Relaxed crystal structures

RbLiCrO4 (P31c), relaxed in r2SCAN+rVV10:
{"group": "P31c", "cell": {"a": 5.311, "c": 9.146}, "sites": [["Rb", "2a", 0, 0, 0], ["Li", "2b", "1/3", "2/3", 0.1862], ["Cr", "2b", "1/3", "2/3", 0.7977], ["O", "2b", "1/3", "2/3", 0.9772], ["O", "6c", 0.0364, 0.3788, 0.7407]]}

Cr3O8 (C2/m), relaxed in r2SCAN+rVV10:
{"group": "C2/m", "cell": {"a": 8.72, "b": 5.356, "c": 5.841, "beta": 89.17}, "sites": [["Cr", "2a", 0, 0, 0], ["Cr", "4i", 0.3535, 0, 0.2596], ["O", "4i", 0.2143, 0, 0.0735], ["O", "4i", 0.2913, 0, 0.5119], ["O", "8j", 0.4642, 0.2554, 0.2195]]}

Cr5O12 (Fmm2), relaxed in r2SCAN+rVV10:
{"group": "Fmm2", "cell": {"a": 5.494, "b": 18.12, "c": 8.187}, "sites": [["Cr", "8c", 0, 0.0867, 0.5], ["Cr", "4a", 0, 0, 0.8604], ["Cr", "8c", 0, 0.164, 0.1387], ["O", "8c", 0, 0.0706, 0.7414], ["O", "8d", 0.2604, 0, 0.9775], ["O", "8c", 0, 0.0942, 0.2714], ["O", "16e", 0.2486, 0.1555, 0.0212], ["O", "8c", 0, 0.2395, 0.23]]}

LiO2 (P21212), no spin, relaxed in r2SCAN+rVV10:
{"group": "P2_12_12", "cell": {"a": 4.114, "b": 4.81, "c": 5.112}, "sites": [["Li", "2a", 0, 0, 0.132], ["Li", "2a", 0, 0, 0.6224], ["O", "4c", 0.119, 0.4067, 0.1527], ["O", "4c", 0.1178, 0.4076, 0.5952]]}

Li5O2(O2) (C2/m), relaxed in r2SCAN+rVV10:
{"group": "C2/m", "cell": {"a": 5.697, "b": 3.248, "c": 17.376, "beta": 93.64}, "sites": [["Li", "4i", 0.6737, 0, 0.0378], ["Li", "4i", 0.0209, 0, 0.1131], ["Li", "4i", 0.3684, 0, 0.1889], ["Li", "4i", 0.7157, 0, 0.2608], ["Li", "4i", 0.039, 0, 0.369], ["O", "4i", 0.3473, 0, 0.0754], ["O", "4i", 0.0417, 0, 0.2267], ["O", "4i", 0.7075, 0, 0.3712], ["O", "4i", 0.8086, 0, 0.4437]]}

LiO2 (I4/mmm), relaxed in r2SCAN+rVV10:
{"group": "I4/mmm", "cell": {"a": 2.8, "c": 7.454}, "sites": [["Li", "2a", 0, 0, 0], ["O", "4e", 0, 0, 0.4091]]}

Rb3Cr5O10 (Cm), relaxed in r2SCAN+rVV10:
{"group": "Cm", "cell": {"a": 5.096, "b": 14.62, "c": 6.686, "beta": 103.16}, "sites": [["Rb", "2a", 0.207, 0, 0.5], ["Rb", "4b", 0.7679, 0.1737, 0.4954], ["Cr", "2a", -0.0154, 0, -0.0099], ["Cr", "4b", -0.0118, 0.2, 0.0031], ["Cr", "4b", -0.0137, 0.4, -0.0042], ["O", "2a", 0.3657, 0, 0.1429], ["O", "4b", 0.364, 0.1998, 0.1549], ["O", "4b", 0.3661, 0.4017, 0.1477], ["O", "2a", 0.6096, 0, 0.8412], ["O", "4b", 0.6068, 0.2012, 0.8496], ["O", "4b", 0.609, 0.3988, 0.8437]]}

Li2CrO2 (Immm), relaxed in r2SCAN+rVV10:
{"group": "Immm", "cell": {"a": 3.604, "b": 2.872, "c": 9.539}, "sites": [["Cr", "2a", 0, 0, 0], ["Li", "4i", 0, 0, 0.2858], ["O", "4j", 0, 0.5, 0.145]]}

Li2CrO4 (Ccce), no spin, relaxed in r2SCAN+rVV10:
{"group": "Ccce", "origin": 1, "cell": {"a": 6.612, "b": 8.83, "c": 5.189}, "sites": [["Cr", "4a", 0, 0, 0], ["Li", "8f", 0, 0.3034, 0], ["O", "16i", 0.1312, 0.1169, 0.1816]]}

Li2Cr2O7 (C2), relaxed in r2SCAN+rVV10:
{"group": "C2", "cell": {"a": 7.131, "b": 8.197, "c": 4.782, "beta": 107.75}, "sites": [["Li", "2b", 0, 0.31, 0.5], ["Li", "2b", 0, 0.6737, 0.5], ["Cr", "4c", 0.2087, 0.0154, 0.9107], ["O", "2a", 0, 0.0772, 0], ["O", "4c", 0.3889, 0.9923, 0.2124], ["O", "4c", 0.2463, 0.157, 0.6989], ["O", "4c", 0.1706, 0.8461, 0.7395]]}

LiO3 (Imm2), relaxed in r2SCAN+rVV10:
{"group": "Imm2", "cell": {"a": 2.854, "b": 4.942, "c": 5.362}, "sites": [["Li", "2a", 0, 0, 0], ["O", "2a", 0, 0, 0.4986], ["O", "4d", 0, 0.2233, 0.357]]}

LiO2 (R-3m), relaxed in r2SCAN+rVV10:
{"group": "R-3m", "cell": {"a": 2.933, "c": 10.665}, "sites": [["Li", "3a", 0, 0, 0], ["O", "6c", 0, 0, 0.4384]]}

LiO2 (R-3m), relaxed in r2SCAN:
{"group": "R-3m", "cell": {"a": 2.957, "c": 10.684}, "sites": [["Li", "3a", 0, 0, 0], ["O", "6c", 0, 0, 0.4385]]}

LiO2 (Pnma), relaxed in r2SCAN:
{"group": "Pbnm", "cell": {"a": 3.967, "b": 9.35, "c": 2.921}, "sites": [["Li", "4c", 0.8535, 0.1304, 0.25], ["O", "4c", 0.2123, 0.0851, 0.75], ["O", "4c", 0.4991, 0.1567, 0.75]]}
